Relaxed point defects in LaBi15W8O48 (P1)

Each is one defect in a periodic cell, named by the atoms that it adds and removes. Nearby atoms may have rearranged, and its site needn't be the most stable one. Unless it was free, the lattice is the bulk crystal's, which may come from another functional.

W in place of one La atom (Bi30LaO96W17, charge +3), loosely relaxed in r2SCAN+rVV10:
144
Lattice="-10.8528 0.0069 -0.0082 -0.0083 -0.0165 -10.8533 0.0105 -16.3984 -0.0247" pbc="T T T"
W -0.02 -12.293 -10.856
W -5.403 -12.211 -10.821
O -5.655 -10.33 -10.71
O -8.472 -5.955 -10.58
O -0.404 -10.492 -10.506
O -3.086 -5.912 -10.543
O -7.815 -2.338 -10.456
O -10.461 -14.029 -10.396
O -2.413 -2.309 -10.433
O -5.217 -13.96 -10.243
O -9.522 -8.266 -9.564
O -9.762 -3.893 -9.562
O -4.366 -3.842 -9.563
O -1.615 -12.608 -9.472
O -6.803 -8.213 -9.481
O -4.06 -8.225 -9.539
O -1.391 -8.194 -9.539
O -4.055 -16.402 -9.436
O -1.348 -16.35 -9.442
O -6.994 -11.965 -9.368
O -9.498 -0.065 -9.407
O -6.763 -0.035 -9.413
O -9.646 -11.799 -9.059
O -4.225 -11.792 -9.106
O -7.01 -4.422 -9.054
O -1.572 -4.391 -9.04
Bi -8.235 -6.881 -8.458
Bi -5.388 -9.448 -8.402
Bi -0.087 -9.478 -8.295
Bi -2.762 -6.889 -8.348
Bi -10.765 -15.163 -8.219
Bi -5.38 -15.145 -8.159
O -8.349 -14.048 -8.189
W -5.458 -4.122 -8.166
W -0.022 -4.094 -8.162
Bi -8.071 -1.311 -8.183
Bi -2.662 -1.275 -8.192
W -8.209 -12.271 -8.051
W -2.762 -12.263 -8.127
O -2.247 -10.495 -7.759
O -10.492 -5.933 -7.81
O -5.015 -5.907 -7.822
O -0.293 -2.308 -7.764
O -3.241 -13.996 -7.693
O -5.731 -2.324 -7.717
O -8.094 -10.43 -7.101
O -6.641 -12.618 -6.78
O -4.014 -8.249 -6.831
O -6.73 -8.101 -6.75
O -1.258 -8.128 -6.827
O -9.194 -3.851 -6.842
O -3.745 -3.856 -6.843
O -1.398 -16.388 -6.737
O -1.249 -12.697 -6.732
O -9.272 -8.207 -6.739
O -4.116 -0.058 -6.693
O -9.544 -0.017 -6.704
O -6.873 -0.033 -6.671
O -9.399 -12.451 -6.415
O -4.081 -11.762 -6.375
O -6.541 -4.407 -6.338
O -1.078 -4.371 -6.321
W -7.794 -9.175 -5.711
Bi -10.69 -6.838 -5.728
Bi -2.511 -9.455 -5.595
Bi -5.104 -6.828 -5.554
Bi -2.806 -15.176 -5.47
Bi -5.54 -1.329 -5.483
Bi -0.119 -1.287 -5.467
Bi -8.24 -15.222 -5.406
W -0.047 -12.434 -5.411
W -5.51 -12.294 -5.41
W -8.09 -4.135 -5.445
W -2.644 -4.088 -5.449
O -5.087 -14.036 -5.161
O -0.344 -10.611 -5.179
O -6.438 -10.476 -5.182
O -8.515 -5.931 -5.13
O -2.996 -5.922 -5.13
O -7.799 -2.341 -4.988
O -2.399 -2.292 -5.023
O -10.667 -14.208 -4.896
O -9.038 -8.796 -4.324
O -6.695 -8.148 -4.265
O -4.351 -3.866 -4.167
O -1.697 -12.57 -4.105
O -3.989 -8.214 -4.09
O -1.193 -8.172 -4.105
O -9.785 -3.835 -4.146
O -6.787 -16.379 -4.017
O -7.001 -12.709 -4.008
O -9.472 -0.056 -3.969
O -4.074 -0.032 -3.971
O -1.342 -0.014 -3.972
O -9.706 -12.08 -3.663
O -4.367 -11.884 -3.696
O -6.995 -4.457 -3.618
O -1.591 -4.36 -3.614
Bi -0.115 -9.602 -2.909
Bi -8.192 -7.064 -2.911
Bi -2.695 -6.943 -2.854
Bi -10.775 -15.143 -2.751
W -2.842 -12.289 -2.759
Bi -5.478 -9.394 -2.826
W -5.442 -4.114 -2.756
Bi -2.638 -1.298 -2.753
Bi -5.364 -15.179 -2.739
W -8.191 -12.317 -2.71
W -0.025 -4.107 -2.74
Bi -8.059 -1.323 -2.735
O -3.096 -14.083 -2.37
O -7.709 -10.549 -2.404
O -2.312 -10.519 -2.415
O -10.481 -5.899 -2.43
O -4.972 -5.897 -2.394
O -5.737 -2.317 -2.344
O -0.299 -2.297 -2.296
O -8.512 -14.098 -2.226
O -9.504 -8.303 -1.546
O -6.715 -8.1 -1.513
O -1.133 -12.6 -1.358
O -4.01 -8.22 -1.394
O -1.318 -8.248 -1.403
O -9.193 -3.847 -1.422
O -3.767 -3.812 -1.419
O -6.811 0.003 -1.283
O -4.144 0.002 -1.26
O -6.627 -12.547 -1.223
O -9.533 -0.059 -1.25
O -1.441 -0.003 -1.247
O -3.899 -12.054 -0.975
O -9.327 -11.889 -0.934
O -6.532 -4.394 -0.929
O -1.119 -4.372 -0.907
Bi -10.727 -6.978 -0.256
Bi -5.309 -6.888 -0.228
Bi -2.805 -15.144 -0.056
La -8.071 -9.702 -0.136
Bi -2.605 -9.48 -0.146
Bi -0.111 -1.308 -0.053
Bi -8.231 -15.148 -0.042
W -8.079 -4.108 -0.042
W -2.67 -4.088 -0.027
Bi -5.529 -1.293 -0.025

W in place of one La atom (Bi30LaO96W17, charge +2, atomic moments summing to 0.9 μB), loosely relaxed in r2SCAN+rVV10:
144
Lattice="-10.8528 0.0069 -0.0082 -0.0083 -0.0165 -10.8533 0.0105 -16.3984 -0.0247" pbc="T T T"
W -0.033 -12.28 -10.811
W -5.433 -12.206 -10.797
O -5.629 -10.308 -10.74
O -8.469 -5.958 -10.57
O -0.398 -10.457 -10.518
O -3.098 -5.91 -10.529
O -7.816 -2.337 -10.457
O -10.445 -14.032 -10.409
O -2.406 -2.31 -10.427
O -5.254 -13.968 -10.234
O -9.519 -8.279 -9.561
O -9.759 -3.893 -9.553
O -6.815 -8.255 -9.47
O -4.063 -8.235 -9.533
O -1.393 -8.196 -9.538
O -4.363 -3.828 -9.55
O -4.053 -16.392 -9.436
O -1.351 -16.329 -9.441
O -1.565 -12.579 -9.436
O -6.971 -11.909 -9.38
O -9.5 -0.051 -9.41
O -6.766 -0.029 -9.414
O -4.166 -11.806 -9.185
O -9.588 -11.766 -9.145
O -7.007 -4.417 -9.051
O -1.57 -4.396 -9.034
Bi -5.382 -9.492 -8.417
Bi -8.223 -6.904 -8.442
O -8.299 -14.07 -8.261
Bi -0.097 -9.505 -8.298
Bi -2.764 -6.906 -8.341
Bi -10.765 -15.139 -8.23
Bi -5.381 -15.124 -8.162
W -5.46 -4.118 -8.157
W -0.022 -4.097 -8.153
Bi -8.074 -1.289 -8.179
Bi -2.663 -1.258 -8.19
W -2.763 -12.261 -8.084
W -8.201 -12.301 -8.027
O -2.266 -10.464 -7.771
O -10.491 -5.932 -7.802
O -5.013 -5.898 -7.818
O -0.296 -2.308 -7.756
O -3.244 -14.018 -7.731
O -5.739 -2.317 -7.707
O -8.127 -10.434 -7.06
O -6.659 -12.599 -6.782
O -4.019 -8.258 -6.826
O -1.262 -8.135 -6.821
O -9.199 -3.846 -6.831
O -3.751 -3.842 -6.831
O -9.534 -16.39 -6.732
O -1.397 -16.374 -6.741
O -1.288 -12.686 -6.727
O -9.276 -8.202 -6.738
O -6.729 -8.115 -6.739
O -4.115 -0.059 -6.693
O -6.88 -0.024 -6.662
O -9.471 -12.497 -6.524
O -4.092 -11.781 -6.447
O -6.545 -4.399 -6.334
O -1.085 -4.372 -6.318
W -7.789 -9.196 -5.699
Bi -10.683 -6.86 -5.722
Bi -2.518 -9.482 -5.611
Bi -2.811 -15.163 -5.478
Bi -5.111 -6.843 -5.544
Bi -5.548 -1.319 -5.482
Bi -0.119 -1.268 -5.469
Bi -8.245 -15.205 -5.391
W -0.065 -12.428 -5.389
W -5.496 -12.301 -5.383
W -8.092 -4.136 -5.437
W -2.645 -4.085 -5.44
O -5.089 -14.053 -5.209
O -0.334 -10.595 -5.216
O -6.413 -10.472 -5.17
O -8.512 -5.924 -5.116
O -3.005 -5.918 -5.127
O -7.803 -2.336 -4.98
O -2.389 -2.288 -5.015
O -10.662 -14.219 -4.902
O -9.046 -8.789 -4.313
O -6.685 -8.154 -4.235
O -4.344 -3.856 -4.151
O -1.628 -12.547 -4.065
O -3.988 -8.22 -4.085
O -1.199 -8.187 -4.094
O -9.786 -3.829 -4.134
O -6.789 -16.365 -4.012
O -6.954 -12.71 -3.996
O -9.471 -0.046 -3.965
O -4.075 -0.02 -3.973
O -1.343 -0.005 -3.972
O -9.616 -12.066 -3.781
O -4.295 -11.904 -3.766
O -6.99 -4.446 -3.614
O -1.59 -4.365 -3.61
Bi -0.117 -9.619 -2.902
Bi -8.184 -7.097 -2.897
Bi -10.779 -15.121 -2.759
Bi -5.479 -9.418 -2.814
Bi -2.686 -6.958 -2.845
Bi -2.637 -1.283 -2.752
Bi -5.361 -15.165 -2.736
W -8.178 -12.312 -2.698
W -2.813 -12.295 -2.717
W -5.441 -4.113 -2.746
W -0.027 -4.114 -2.73
Bi -8.058 -1.312 -2.73
O -3.064 -14.107 -2.4
O -7.698 -10.54 -2.405
O -2.322 -10.5 -2.401
O -10.486 -5.902 -2.424
O -4.978 -5.896 -2.383
O -8.531 -14.104 -2.258
O -5.744 -2.315 -2.328
O -0.311 -2.303 -2.279
O -9.508 -8.333 -1.534
O -6.717 -8.125 -1.497
O -1.317 -8.258 -1.397
O -4.005 -8.222 -1.391
O -9.198 -3.851 -1.412
O -3.771 -3.808 -1.407
O -6.8 -16.384 -1.313
O -4.139 -16.381 -1.281
O -1.439 -16.392 -1.262
O -1.176 -12.583 -1.318
O -9.539 -0.051 -1.254
O -6.661 -12.552 -1.221
O -3.967 -12.081 -1.043
O -9.392 -11.888 -1.018
O -6.535 -4.396 -0.923
O -1.126 -4.383 -0.9
Bi -10.724 -6.998 -0.249
Bi -5.319 -6.91 -0.223
Bi -2.808 -15.125 -0.055
La -8.084 -9.779 -0.11
Bi -2.609 -9.509 -0.145
Bi -0.113 -1.297 -0.054
Bi -8.239 -15.126 -0.05
W -8.08 -4.111 -0.034
W -2.672 -4.091 -0.017
Bi -5.537 -1.277 -0.02

W in place of one Bi atom (Bi29La2O96W17, charge +3), loosely relaxed in r2SCAN+rVV10:
144
Lattice="-10.8528 0.0069 -0.0082 -0.0083 -0.0165 -10.8533 0.0105 -16.3984 -0.0247" pbc="T T T"
Bi -2.736 -15.139 -10.869
W -5.363 -12.272 -10.861
W -10.786 -12.301 -10.781
O -5.944 -10.553 -10.471
O -8.496 -5.943 -10.524
O -3.12 -5.897 -10.501
O -7.823 -2.314 -10.463
O -4.867 -13.983 -10.377
O -2.422 -2.317 -10.429
O -10.781 -10.433 -9.824
O -9.804 -3.853 -9.56
O -4.414 -3.83 -9.568
O -6.959 -12.76 -9.527
O -1.502 -12.611 -9.518
O -4.125 -8.271 -9.542
O -6.86 -8.14 -9.531
O -1.392 -8.112 -9.476
O -6.72 -16.383 -9.45
O -9.704 -8.198 -9.445
O -4.026 -0.054 -9.404
O -9.455 -0.029 -9.41
O -1.278 -0.027 -9.377
O -9.658 -12.57 -9.072
O -4.042 -11.738 -9.086
O -7.076 -4.387 -9.029
O -1.607 -4.393 -9.032
W -0.336 -9.156 -8.419
Bi -8.247 -6.864 -8.408
Bi -5.624 -9.447 -8.279
Bi -3.047 -6.824 -8.288
Bi -5.316 -15.175 -8.175
W -8.103 -12.467 -8.165
W -5.501 -4.096 -8.168
W -0.051 -4.129 -8.15
Bi -8.024 -1.286 -8.182
Bi -2.606 -1.329 -8.192
Bi -10.728 -15.233 -8.107
W -2.62 -12.277 -8.129
O -7.877 -10.611 -8.087
O -3.033 -14.011 -7.874
O -1.656 -10.479 -7.925
O -5.127 -5.932 -7.887
O -10.465 -5.911 -7.817
O -5.746 -2.302 -7.728
O -0.334 -2.332 -7.703
O -8.272 -14.221 -7.562
O -9.933 -8.731 -7.041
O -1.435 -8.152 -6.954
O -6.434 -12.471 -6.862
O -3.805 -3.884 -6.872
O -6.917 -8.205 -6.84
O -4.145 -8.243 -6.793
O -9.217 -3.81 -6.843
O -1.333 -16.385 -6.727
O -1.102 -12.675 -6.726
O -9.519 -0.064 -6.673
O -6.795 -0.024 -6.682
O -4.062 -0.03 -6.691
O -9.235 -12.027 -6.358
O -3.755 -11.846 -6.419
O -6.571 -4.396 -6.353
O -1.15 -4.439 -6.329
La -8.194 -9.782 -5.601
Bi -10.782 -6.993 -5.648
Bi -5.53 -7.01 -5.567
W -5.287 -12.268 -5.494
Bi -2.679 -9.374 -5.528
W -8.118 -4.117 -5.457
W -2.706 -4.116 -5.463
Bi -5.497 -1.307 -5.471
Bi -8.184 -15.166 -5.442
Bi -2.752 -15.183 -5.448
W -10.788 -12.313 -5.41
Bi -0.085 -1.334 -5.441
O -5.045 -14.072 -5.154
O -8.54 -5.919 -5.171
O -5.83 -10.534 -5.085
O -0.299 -10.527 -5.092
O -3.126 -5.9 -5.08
O -10.448 -14.097 -4.98
O -7.806 -2.312 -5.008
O -2.416 -2.315 -5.05
O -9.55 -8.29 -4.197
O -1.41 -8.104 -4.17
O -7.009 -12.63 -4.117
O -6.843 -8.254 -4.105
O -4.128 -8.216 -4.118
O -9.802 -3.835 -4.142
O -4.388 -3.819 -4.147
O -3.98 -16.388 -4
O -1.316 -16.395 -4.022
O -1.505 -12.533 -3.991
O -9.458 -0.086 -3.959
O -6.69 -0.012 -3.955
O -4.222 -12.093 -3.692
O -9.621 -11.965 -3.65
O -7.036 -4.39 -3.621
O -1.616 -4.364 -3.62
Bi -0.17 -9.442 -2.895
Bi -8.228 -7.01 -2.896
Bi -2.905 -6.828 -2.928
Bi -5.315 -15.145 -2.771
Bi -5.562 -9.474 -2.824
W -5.481 -4.092 -2.75
Bi -8.022 -1.322 -2.769
Bi -10.721 -15.162 -2.747
W -8.105 -12.31 -2.732
W -2.715 -12.19 -2.707
W -0.06 -4.092 -2.748
Bi -2.606 -1.285 -2.736
O -2.493 -10.311 -2.571
O -7.701 -10.52 -2.42
O -10.529 -5.899 -2.416
O -5.055 -5.9 -2.429
O -5.728 -2.294 -2.306
O -0.324 -2.302 -2.308
O -8.498 -14.064 -2.249
O -2.865 -13.931 -2.101
O -6.46 -12.641 -1.37
O -9.527 -8.225 -1.44
O -6.764 -8.156 -1.429
O -4.092 -8.214 -1.38
O -1.349 -8.143 -1.37
O -9.247 -3.855 -1.397
O -3.795 -3.838 -1.416
O -4.069 -16.366 -1.298
O -6.766 -16.334 -1.307
O -9.5 -0.063 -1.267
O -1.376 -0.02 -1.271
O -1.111 -11.966 -1.234
O -3.894 -11.77 -0.974
O -6.584 -4.383 -0.926
O -1.149 -4.387 -0.913
O -9.239 -11.838 -0.834
Bi -2.734 -9.436 -0.294
Bi -10.752 -6.81 -0.319
Bi -5.444 -6.924 -0.189
Bi -8.202 -15.157 -0.084
O -10.662 -14.06 -0.094
La -8.214 -9.636 -0.033
W -8.116 -4.078 -0.022
W -2.697 -4.103 -0.019
Bi -0.079 -1.304 -0.033
Bi -5.47 -1.248 -0.045

W in place of one Bi atom (Bi29La2O96W17, charge +2, atomic moments summing to 0.9 μB), loosely relaxed in r2SCAN+rVV10:
144
Lattice="-10.8528 0.0069 -0.0082 -0.0083 -0.0165 -10.8533 0.0105 -16.3984 -0.0247" pbc="T T T"
Bi -2.741 -15.124 -10.875
W -10.812 -12.336 -10.757
W -5.357 -12.274 -10.814
O -5.923 -10.523 -10.48
O -8.498 -5.942 -10.51
O -3.121 -5.891 -10.491
O -7.826 -2.315 -10.46
O -4.86 -14.022 -10.422
O -2.413 -2.313 -10.419
O -10.767 -10.436 -9.801
O -9.805 -3.851 -9.552
O -4.412 -3.819 -9.556
O -6.726 -16.368 -9.456
O -6.851 -12.748 -9.455
O -1.453 -12.619 -9.495
O -4.125 -8.279 -9.537
O -6.857 -8.145 -9.526
O -1.39 -8.122 -9.468
O -9.444 -16.396 -9.439
O -9.699 -8.201 -9.447
O -4.027 -0.058 -9.404
O -1.272 -0.019 -9.372
O -9.539 -12.584 -9.21
O -4.006 -11.773 -9.186
O -7.073 -4.384 -9.024
O -1.607 -4.39 -9.024
W -0.342 -9.179 -8.417
Bi -8.253 -6.895 -8.395
Bi -5.626 -9.476 -8.291
Bi -3.049 -6.845 -8.276
Bi -5.314 -15.161 -8.192
W -5.502 -4.094 -8.16
Bi -8.03 -1.265 -8.185
Bi -2.6 -1.321 -8.193
Bi -10.728 -15.208 -8.097
W -8.076 -12.445 -8.128
W -2.637 -12.294 -8.091
O -7.884 -10.576 -8.137
W -0.051 -4.132 -8.142
O -3.031 -14.04 -7.911
O -1.672 -10.474 -7.928
O -5.124 -5.928 -7.885
O -10.473 -5.911 -7.814
O -5.76 -2.299 -7.722
O -0.333 -2.332 -7.693
O -8.302 -14.216 -7.563
O -9.931 -8.733 -7.039
O -1.445 -8.164 -6.934
O -3.811 -3.875 -6.859
O -6.519 -12.424 -6.797
O -4.148 -8.252 -6.789
O -6.921 -8.231 -6.833
O -9.218 -3.815 -6.835
O -1.334 -16.372 -6.723
O -1.148 -12.675 -6.713
O -9.524 -0.051 -6.672
O -6.8 -0.012 -6.687
O -4.065 -0.022 -6.693
O -9.316 -11.987 -6.473
O -3.828 -11.856 -6.511
O -6.57 -4.395 -6.346
O -1.157 -4.44 -6.325
La -8.194 -9.828 -5.596
Bi -10.785 -7.03 -5.643
Bi -5.542 -7.029 -5.563
Bi -2.691 -9.394 -5.513
W -2.708 -4.115 -5.454
Bi -5.506 -1.295 -5.475
Bi -2.764 -15.173 -5.444
Bi -8.188 -15.137 -5.447
W -10.81 -12.302 -5.392
W -5.309 -12.271 -5.431
W -8.118 -4.125 -5.45
Bi -0.086 -1.322 -5.44
O -5.072 -14.095 -5.187
O -8.529 -5.923 -5.169
O -5.81 -10.507 -5.057
O -0.325 -10.507 -5.096
O -3.132 -5.895 -5.069
O -10.417 -14.093 -5.006
O -7.808 -2.315 -4.997
O -2.41 -2.315 -5.041
O -9.544 -8.316 -4.195
O -1.412 -8.115 -4.162
O -6.844 -8.259 -4.096
O -4.13 -8.214 -4.113
O -9.801 -3.848 -4.135
O -4.387 -3.806 -4.135
O -3.982 -16.382 -3.997
O -1.322 -16.388 -4.028
O -6.917 -12.616 -4.042
O -1.427 -12.543 -3.957
O -9.458 -0.076 -3.964
O -6.69 -0.006 -3.95
O -4.106 -12.105 -3.797
O -9.513 -11.924 -3.768
O -7.032 -4.395 -3.614
O -1.618 -4.368 -3.613
Bi -0.171 -9.471 -2.893
Bi -8.229 -7.033 -2.881
Bi -2.904 -6.836 -2.922
Bi -10.721 -15.143 -2.754
Bi -5.318 -15.136 -2.766
Bi -5.564 -9.489 -2.815
Bi -8.027 -1.312 -2.773
W -8.09 -12.286 -2.687
W -2.673 -12.194 -2.668
W -5.48 -4.09 -2.74
W -0.061 -4.1 -2.74
Bi -2.602 -1.279 -2.735
O -2.503 -10.292 -2.58
O -7.695 -10.481 -2.418
O -10.537 -5.907 -2.408
O -5.043 -5.893 -2.423
O -8.53 -14.055 -2.272
O -5.741 -2.294 -2.294
O -0.321 -2.307 -2.307
O -2.85 -13.953 -2.115
O -9.527 -8.241 -1.43
O -6.763 -8.153 -1.42
O -4.088 -8.212 -1.373
O -1.344 -8.166 -1.358
O -9.249 -3.863 -1.391
O -3.799 -3.826 -1.401
O -4.072 -16.367 -1.301
O -6.769 -16.315 -1.308
O -6.519 -12.618 -1.315
O -9.5 -0.047 -1.271
O -1.375 -0.021 -1.274
O -1.137 -11.955 -1.242
O -3.943 -11.793 -1.057
O -9.302 -11.808 -0.927
O -6.587 -4.389 -0.919
O -1.153 -4.387 -0.908
Bi -2.742 -9.472 -0.312
Bi -10.751 -6.833 -0.306
Bi -5.446 -6.935 -0.173
Bi -8.211 -15.125 -0.097
O -10.684 -14.084 -0.148
La -8.223 -9.678 -0.021
W -8.118 -4.082 -0.014
W -2.697 -4.1 -0.008
Bi -0.077 -1.287 -0.03
Bi -5.478 -1.238 -0.047
